Relaxed crystal structures

Ba2Ti5HO9 (P4/mmm), relaxed in r2SCAN:
{"group": "P4/mmm", "cell": {"a": 4.012, "c": 12.224}, "sites": [["Ba", "2h", 0.5, 0.5, 0.1644], ["Ti", "1a", 0, 0, 0], ["Ti", "2g", 0, 0, 0.322], ["Ti", "2e", 0, 0.5, 0.5], ["O", "2f", 0, 0.5, 0], ["O", "2g", 0, 0, 0.1631], ["O", "4i", 0, 0.5, 0.3316], ["O", "1d", 0.5, 0.5, 0.5], ["H", "1b", 0, 0, 0.5]]}

Ba4Ti6HO13 (I4/mmm), relaxed in r2SCAN:
{"group": "I4/mmm", "cell": {"a": 4.012, "c": 37.81}, "sites": [["Ba", "4e", 0, 0, 0.3919], ["Ba", "4e", 0, 0, 0.2878], ["Ti", "4e", 0, 0, 0.1631], ["Ti", "4e", 0, 0, 0.0578], ["Ti", "4c", 0, 0.5, 0], ["O", "8g", 0, 0.5, 0.1621], ["O", "4e", 0, 0, 0.1089], ["O", "8g", 0, 0.5, 0.0545], ["O", "2b", 0, 0, 0.5], ["O", "4e", 0, 0, 0.214], ["H", "2a", 0, 0, 0]]}

Ba4Ti6O13N (I4/mmm), relaxed in r2SCAN:
{"group": "I4/mmm", "cell": {"a": 4.05, "c": 37.403}, "sites": [["Ba", "4e", 0, 0, 0.3919], ["Ba", "4e", 0, 0, 0.2882], ["Ti", "4e", 0, 0, 0.1628], ["Ti", "4e", 0, 0, 0.0564], ["Ti", "4c", 0, 0.5, 0], ["O", "8g", 0, 0.5, 0.1619], ["O", "4e", 0, 0, 0.1083], ["O", "8g", 0, 0.5, 0.0546], ["O", "2b", 0, 0, 0.5], ["O", "4e", 0, 0, 0.214], ["N", "2a", 0, 0, 0]]}

Ba4Ti6CO13 (I4/mmm), relaxed in r2SCAN:
{"group": "I4/mmm", "cell": {"a": 4.059, "c": 37.439}, "sites": [["Ba", "4e", 0, 0, 0.3919], ["Ba", "4e", 0, 0, 0.288], ["Ti", "4e", 0, 0, 0.1628], ["Ti", "4e", 0, 0, 0.0565], ["Ti", "4c", 0, 0.5, 0], ["O", "8g", 0, 0.5, 0.1622], ["O", "4e", 0, 0, 0.1092], ["O", "8g", 0, 0.5, 0.0549], ["O", "2b", 0, 0, 0.5], ["O", "4e", 0, 0, 0.214], ["C", "2a", 0, 0, 0]]}

Ba2Ti4O7N (I4/mmm), relaxed in r2SCAN:
{"group": "I4/mmm", "cell": {"a": 4.081, "c": 21.357}, "sites": [["Ba", "4e", 0, 0, 0.3168], ["Ti", "4e", 0, 0, 0.0986], ["Ti", "4c", 0, 0.5, 0], ["O", "4e", 0, 0, 0.1894], ["O", "8g", 0, 0.5, 0.096], ["O", "2b", 0, 0, 0.5], ["N", "2a", 0, 0, 0]]}

Ba3SrTi6HO13 (Cmmm), relaxed in r2SCAN:
{"group": "Cmmm", "cell": {"a": 5.651, "b": 37.597, "c": 5.649}, "sites": [["Sr", "4i", 0, 0.1077, 0], ["Ba", "4j", 0, 0.3921, 0.5], ["Ba", "4i", 0, 0.2119, 0], ["Ba", "4j", 0, 0.288, 0.5], ["Ti", "8o", 0.2498, 0, 0.2498], ["Ti", "4j", 0, 0.0579, 0.5], ["Ti", "4i", 0, 0.4421, 0], ["Ti", "4j", 0, 0.1623, 0.5], ["Ti", "4i", 0, 0.3377, 0], ["O", "2a", 0, 0, 0], ["O", "2c", 0.5, 0, 0.5], ["O", "16r", 0.2479, 0.0551, 0.2479], ["O", "16r", 0.2481, 0.161, 0.2482], ["O", "4j", 0, 0.1088, 0.5], ["O", "4i", 0, 0.3912, 0], ["O", "4j", 0, 0.2138, 0.5], ["O", "4i", 0, 0.2863, 0], ["H", "2b", 0.5, 0, 0], ["H", "2d", 0, 0, 0.5]]}

Ba4Ti6O13N (Fmm2), relaxed in r2SCAN:
{"group": "Fmm2", "cell": {"a": 37.304, "b": 5.743, "c": 5.754}, "sites": [["Ba", "8d", 0.3925, 0, 0.002], ["Ba", "8d", 0.2879, 0, 0.0067], ["Ti", "8d", 0.1625, 0, 0.0205], ["Ti", "8d", 0.056, 0, -0.0026], ["Ti", "8c", 0, 0.2498, 0.2479], ["O", "16e", 0.1619, 0.244, 0.2398], ["O", "8d", 0.1086, 0, 0.9942], ["O", "16e", 0.0547, 0.2498, 0.248], ["O", "4a", 0, 0, 0.498], ["O", "8d", 0.214, 0, 0.9921], ["N", "4a", 0, 0, -0.0019]]}

Ba2HfTi4O7N2 (I4/mmm), relaxed in r2SCAN:
{"group": "I4/mmm", "cell": {"a": 4.159, "c": 46.492}, "sites": [["Ba", "4e", 0, 0, 0.3683], ["Ba", "4e", 0, 0, 0.2801], ["Hf", "4e", 0, 0, 0.1781], ["Ti", "2a", 0, 0, 0], ["Ti", "2b", 0, 0, 0.5], ["Ti", "8g", 0, 0.5, 0.0467], ["Ti", "4e", 0, 0, 0.0907], ["N", "4c", 0, 0.5, 0], ["N", "4e", 0, 0, 0.0458], ["O", "4e", 0, 0, 0.4544], ["O", "8g", 0, 0.5, 0.0899], ["O", "4e", 0, 0, 0.1325], ["O", "8g", 0, 0.5, 0.1776], ["O", "4e", 0, 0, 0.2228]]}

Ba2Ti5O7N2 (Fmm2), relaxed in r2SCAN:
{"group": "Fmm2", "cell": {"a": 45.572, "b": 5.835, "c": 5.851}, "sites": [["Ba", "8d", 0.3654, 0, 0.005], ["Ba", "8d", 0.2808, 0, 0.0122], ["Ti", "8d", 0.1792, 0, 0.0283], ["Ti", "4a", 0, 0, -0.0012], ["Ti", "4a", 0, 0, 0.4987], ["Ti", "16e", 0.0476, 0.2499, 0.2487], ["Ti", "8d", 0.0929, 0, -0.0019], ["N", "8c", 0, 0.25, 0.2488], ["N", "8d", 0.0469, 0, -0.0012], ["O", "8d", 0.4533, 0, -0.0012], ["O", "16e", 0.0918, 0.2496, 0.2488], ["O", "8d", 0.1356, 0, 0.9929], ["O", "16e", 0.1787, 0.2404, 0.2397], ["O", "8d", 0.2211, 0, 0.99]]}
